Relaxed point defects in ZnP2 (P21/c)

Each is one defect in a periodic cell, named by the atoms that it adds and removes. Nearby atoms may have rearranged, and its site needn't be the most stable one. Unless it was free, the lattice is the bulk crystal's, which may come from another functional.

One interstitial K atom (KP32Zn16, charge +1), relaxed in r2SCAN:
49
Lattice="7.1992 0 7.3583 1.6121 7.2645 -7.3586 -1.6121 7.2645 7.3586" pbc="T T T"
P 1.642 5.529 -4.462
Zn 1.647 9.102 -4.452
P 3.017 7.211 -4.299
Zn 3.818 6.729 -2.18
P 5.868 7.878 -1.606
Zn 0.905 1.875 -0.806
P 0.836 5.433 -0.783
Zn 0.901 9.135 -0.802
P 0.85 12.701 -0.792
P 2.244 3.783 -0.568
P 2.235 11.045 -0.523
P 2.142 7.159 -0.43
K 4.905 5.494 0.132
P 6.75 7.549 0.444
Zn 3.09 11.638 1.624
Zn 2.948 4.203 1.742
P 2.878 6.812 1.657
Zn 4.888 8.073 2.05
P 5.065 3.076 2.089
P 5.044 10.436 2.08
P 0.012 5.536 2.922
Zn 0.076 9.086 2.934
P 1.405 7.188 3.206
P 1.346 11.07 3.185
P 1.287 3.799 3.31
P 5.828 3.518 4.109
P 5.831 10.79 4.11
P 5.737 7.399 4.202
Zn 7.1 5.499 4.445
P 7.127 9.057 4.45
P 2.132 11.451 5.187
P 2.135 4.196 5.296
Zn 2.286 6.578 5.348
Zn 4.104 3.01 5.703
Zn 4.104 10.174 5.68
P 4.241 7.783 5.77
P 0.549 7.165 6.892
P 5.029 7.379 7.794
P 4.935 3.594 7.878
P 5.065 10.677 7.91
P 6.398 2.007 8.122
Zn 6.322 5.448 8.141
P 6.409 9.039 8.147
Zn 6.365 12.709 8.128
P 1.333 6.783 8.912
Zn 3.302 7.958 9.378
P 4.13 7.418 11.563
Zn 5.472 5.514 11.819
P 5.528 9.069 11.807

One interstitial K atom (KP32Zn16, charge -1), loosely relaxed in r2SCAN:
49
Lattice="7.1992 0 7.3583 1.6121 7.2645 -7.3586 -1.6121 7.2645 7.3586" pbc="T T T"
P 1.644 5.449 -4.451
Zn 1.653 8.974 -4.439
P 3.04 7.106 -4.184
Zn 3.908 6.46 -2.056
P 5.811 7.736 -1.584
P 1.923 7.152 -1.132
P 0.776 5.368 -0.861
Zn 0.73 9.187 -0.928
Zn 0.867 1.844 -0.805
P 0.773 12.703 -0.818
P 2.142 11.057 -0.564
P 2.198 3.758 -0.55
P 6.642 7.348 0.435
K 2.509 8.75 1.251
Zn 3.014 4.23 1.624
Zn 3.089 11.705 1.6
P 4.983 2.982 2.006
P 5.007 10.335 2.008
Zn 5.051 7.778 2.147
P 3.298 6.27 2.625
P -0.008 5.383 2.926
Zn 0.014 8.981 2.973
P 1.352 11.006 3.227
P 1.292 3.666 3.257
P 1.361 7.01 3.376
P 5.702 3.459 4.03
P 5.688 10.761 4.042
P 5.844 7.378 4.299
Zn 7.049 5.363 4.409
P 7.076 9.138 4.387
P 2.088 4.087 5.282
P 2.123 11.362 5.276
Zn 2.312 6.446 5.414
Zn 4.057 2.89 5.7
Zn 4.055 10.118 5.715
P 4.256 7.723 5.793
P 0.524 7.132 6.88
P 5.04 7.338 7.815
P 4.959 3.477 7.86
P 4.935 10.706 7.88
P 6.344 1.807 8.125
Zn 6.35 5.381 8.128
P 6.358 9.063 8.134
Zn 6.29 12.63 8.141
P 1.264 6.772 8.903
Zn 3.269 7.878 9.352
P 4.089 7.358 11.563
Zn 5.413 5.43 11.771
P 5.449 9.043 11.804

One interstitial K atom (KP32Zn16, atomic moments summing to 0.4 μB), loosely relaxed in r2SCAN:
49
Lattice="7.1992 0 7.3583 1.6121 7.2645 -7.3586 -1.6121 7.2645 7.3586" pbc="T T T"
Zn 1.653 8.997 -4.453
P 1.618 5.5 -4.443
P 3.02 7.137 -4.148
Zn 3.878 6.488 -2.018
P 5.808 7.74 -1.582
Zn 0.836 9.038 -0.898
Zn 0.849 1.776 -0.81
P 0.793 5.295 -0.792
P 0.787 12.675 -0.811
P 2.191 11.057 -0.585
P 2.193 3.655 -0.537
P 2.133 6.979 -0.513
P 6.657 7.335 0.421
K 2.464 9.15 1.504
Zn 3.023 4.106 1.623
P 2.949 6.435 1.616
Zn 3.19 11.846 1.635
Zn 4.975 7.663 2.039
P 5.043 3.028 2.064
P 5.072 10.348 2.069
P 0 5.391 2.908
Zn -0.028 8.972 2.987
P 1.32 3.679 3.229
P 1.418 6.986 3.212
P 1.311 11.072 3.275
P 5.773 3.448 4.099
P 5.783 10.716 4.115
P 5.711 7.312 4.251
Zn 7.075 5.415 4.45
P 7.083 8.987 4.401
P 2.109 4.114 5.25
Zn 2.279 6.483 5.349
P 2.108 11.382 5.302
Zn 4.053 2.887 5.704
Zn 4.062 10.152 5.715
P 4.204 7.741 5.791
P 0.519 7.111 6.833
P 5.02 7.343 7.809
P 4.949 3.46 7.861
P 4.952 10.713 7.881
P 6.347 1.806 8.124
Zn 6.29 5.366 8.134
P 6.364 9.058 8.131
Zn 6.302 12.625 8.14
P 1.253 6.853 8.917
Zn 3.269 7.924 9.368
P 4.061 7.322 11.556
Zn 5.443 5.437 11.791
P 5.439 8.979 11.826
